Relaxed crystal structures

NaTmGeO4 (Pnma), relaxed in r2SCAN:
{"group": "Pnma", "cell": {"a": 11.272, "b": 6.344, "c": 5.231}, "sites": [["Na", "4a", 0, 0, 0], ["Tm", "4c", 0.2233, 0.25, 0.4951], ["Ge", "4c", 0.4022, 0.25, 0.0535], ["O", "4c", 0.0468, 0.25, 0.3279], ["O", "4c", 0.3888, 0.25, 0.7248], ["O", "8d", 0.1752, 0.5402, 0.7091]]}
